Relaxed structures from a DFT study of HBr adsorbed on bare bixbyite In2O3(111)

They can include metastable forms and reference structures, such as a clean host or a free molecule. Learned potentials proposed many of the starting structures, and made any amorphous part.

A slab (BrHIn48O72), relaxed in r2SCAN+rVV10 with the first 40 atoms held:
122
Lattice="14.3236 0 0 -7.1618 12.4046 0 0 0 25" pbc="T T F"
O -0.072 6.263 5
O 1.769 9.211 5
O -1.705 9.331 5
O 3.417 6.011 5.369
O -3.668 6.436 5.37
O 0.243 12.359 5.369
O 10.505 0.03 5.508
O 8.788 2.981 5.468
O 1.933 3.287 5.507
O 5.347 3.3 5.468
O 7.343 6.12 5.468
O 9.039 9.083 5.508
In -0.003 8.268 5.784
In 6.966 1.944 5.857
In 9.152 5.06 5.857
In 5.36 5.396 5.857
In -1.804 5.543 5.966
In 3.259 8.071 5.965
In -1.462 11.191 5.966
In 10.611 2.016 6.104
In 3.6 2.203 6.105
In 1.517 5.307 6.093
In 7.268 8.181 6.105
In -3.327 8.433 6.094
In 1.802 11.065 6.093
In 0.326 2.225 6.333
In -5.4 11.005 6.333
In 5.066 11.575 6.333
O 1.904 0.682 6.372
O 12.775 1.308 6.37
O 6.798 10.41 6.373
O 5.116 0.781 6.595
O 11.085 4.04 6.595
O 5.277 7.579 6.595
O -0.346 4.232 6.854
O 3.665 9.989 6.854
O -3.326 10.585 6.854
O 1.596 7.308 7.069
O -1.633 7.364 7.07
O 0.03 10.133 7.069
O 8.804 5.17 7.946
O 7.22 2.196 7.959
O 5.45 5.053 7.954
O 10.519 1.833 8.232
O 3.474 2.376 8.24
O 7.489 8.202 8.231
O 1.934 4.866 8.366
O -3.922 8.291 8.361
O 1.979 11.642 8.359
O 0.281 1.975 8.484
O -5.599 11.14 8.467
O 5.282 11.683 8.478
In 10.53 4.003 8.738
In 2.043 0.825 8.83
In 5.371 1.268 8.787
In 5.598 7.123 8.752
In 6.851 10.214 8.823
In 12.549 1.343 8.878
In 0.007 4.135 8.961
In 7.152 4.144 8.951
In -3.589 10.333 8.97
In 3.572 10.325 8.971
In 1.744 6.912 9.119
In -2.048 7.446 9.11
In 0.307 10.458 9.134
In 8.722 1.148 9.178
In 3.793 4.272 9.19
In 8.967 6.98 9.186
O -0.312 6.276 9.483
O 1.895 8.98 9.483
O -1.59 9.527 9.459
O -1.932 3.406 9.592
O 5.188 9.024 9.572
O -3.256 12.373 9.585
O 10.856 5.885 9.706
O 3.805 6.439 9.715
O 6.87 0.081 9.788
O 5.516 3.119 9.983
O 8.867 3.285 9.967
O 7.1 6.073 9.985
O 1.604 0.895 10.879
O 7.119 10.549 10.873
O 12.534 0.999 10.975
O 0.366 4.042 11.085
O -3.849 10.077 11.09
O 3.496 10.65 11.078
O 9.161 0.857 11.272
O 3.239 4.213 11.355
O 9.2 7.478 11.351
O 0.344 10.217 11.451
In -0.327 6.051 11.615
O 1.546 6.953 11.594
O -1.911 7.574 11.59
In 2.091 9.101 11.648
In -1.769 9.67 11.598
In -1.461 2.974 11.783
In 10.726 6.074 11.828
In 3.711 6.238 11.845
In 5.358 9.585 11.843
In -3.818 12.226 11.86
In 7.199 0.009 11.98
In 1.81 2.711 11.98
In 8.844 2.91 12.037
In 8.618 9.487 11.98
In 10.95 0.059 12.145
In 5.161 3.185 12.082
In 7.351 6.324 12.085
In 7.141 12.394 12.165
O -1.943 4.946 12.424
O 3.826 8.217 12.435
O -1.856 11.581 12.422
O 6.953 2.124 12.478
O 8.985 4.965 12.501
O 5.542 5.269 12.473
O 3.653 1.819 12.585
O 6.924 8.312 12.575
O 10.863 2.362 12.827
O 0.051 2.005 12.935
O -5.462 11.348 12.942
O 5.418 11.426 12.966
H 10.967 2.614 13.754
Br 1.827 11.73 14.02

A slab (BrHIn48O72), relaxed in r2SCAN+rVV10 with the first 40 atoms held:
122
Lattice="14.3236 0 0 -7.1618 12.4046 0 0 0 25" pbc="T T F"
O -0.072 6.263 5
O 1.769 9.211 5
O -1.705 9.331 5
O 3.417 6.011 5.369
O -3.668 6.436 5.37
O 0.243 12.359 5.369
O 10.505 0.03 5.508
O 8.788 2.981 5.468
O 1.933 3.287 5.507
O 5.347 3.3 5.468
O 7.343 6.12 5.468
O 9.039 9.083 5.508
In -0.003 8.268 5.784
In 6.966 1.944 5.857
In 9.152 5.06 5.857
In 5.36 5.396 5.857
In -1.804 5.543 5.966
In 3.259 8.071 5.965
In -1.462 11.191 5.966
In 10.611 2.016 6.104
In 3.6 2.203 6.105
In 1.517 5.307 6.093
In 7.268 8.181 6.105
In -3.327 8.433 6.094
In 1.802 11.065 6.093
In 0.326 2.225 6.333
In -5.4 11.005 6.333
In 5.066 11.575 6.333
O 1.904 0.682 6.372
O 12.775 1.308 6.37
O 6.798 10.41 6.373
O 5.116 0.781 6.595
O 11.085 4.04 6.595
O 5.277 7.579 6.595
O -0.346 4.232 6.854
O 3.665 9.989 6.854
O -3.326 10.585 6.854
O 1.596 7.308 7.069
O -1.633 7.364 7.07
O 0.03 10.133 7.069
O 8.805 5.167 7.949
O 7.208 2.213 7.95
O 5.45 5.049 7.954
O 10.523 1.817 8.232
O 3.475 2.388 8.231
O 7.489 8.205 8.232
O 1.925 4.872 8.381
O -3.924 8.291 8.358
O 1.976 11.641 8.351
O 0.288 1.973 8.479
O -5.604 11.139 8.473
O 5.285 11.677 8.468
In 5.601 7.108 8.739
In 2.054 0.832 8.8
In 5.358 1.28 8.773
In 10.53 3.986 8.754
In 6.85 10.216 8.8
In 12.562 1.337 8.884
In -0.005 4.13 8.982
In 7.158 4.144 8.969
In -3.584 10.331 8.965
In 3.571 10.348 8.971
In 8.694 1.154 9.149
In 1.742 6.93 9.129
In -2.051 7.439 9.114
In 0.302 10.457 9.129
In 3.787 4.281 9.194
In 8.973 6.974 9.184
O -1.595 9.524 9.449
O -0.309 6.279 9.487
O 1.925 9.005 9.514
O 5.188 9.017 9.547
O -1.938 3.369 9.618
O -3.263 12.373 9.57
O 6.823 0.068 9.733
O 10.856 5.878 9.71
O 3.805 6.452 9.717
O 5.507 3.125 9.985
O 8.864 3.269 9.97
O 7.098 6.081 9.984
O 1.654 0.936 10.852
O 7.078 10.558 10.882
O 12.655 0.875 10.964
O 0.335 4.035 11.107
O -3.851 10.098 11.086
O 3.609 10.694 11.105
O 9.054 0.761 11.206
O 9.198 7.496 11.342
O 3.235 4.228 11.357
O 0.331 10.233 11.422
In -0.325 6.051 11.623
O 1.541 6.987 11.605
O -1.917 7.586 11.573
In -1.771 9.67 11.588
In 2.098 9.168 11.688
In 5.361 9.502 11.736
In 10.723 6.072 11.839
In 3.686 6.248 11.845
In -3.797 12.251 11.84
In 7.161 0.033 11.926
In -1.548 2.954 11.875
In 0.057 0.041 12.049
In 1.807 2.745 11.986
In 8.623 9.491 11.964
In 10.909 0.192 12.079
In 8.948 2.885 12.064
In 5.188 3.198 12.089
In 7.356 6.315 12.083
O -1.937 4.983 12.444
O 3.824 8.234 12.44
O -1.857 11.582 12.423
O 6.99 2.143 12.467
O 8.979 4.982 12.481
O 5.529 5.292 12.472
O 3.663 1.838 12.581
O 10.882 2.266 12.614
O 6.922 8.321 12.572
O 0.063 1.989 12.934
O -5.473 11.363 12.911
O 5.453 11.418 13.056
Br 1.957 11.499 13.941
H 5.464 11.321 14.015
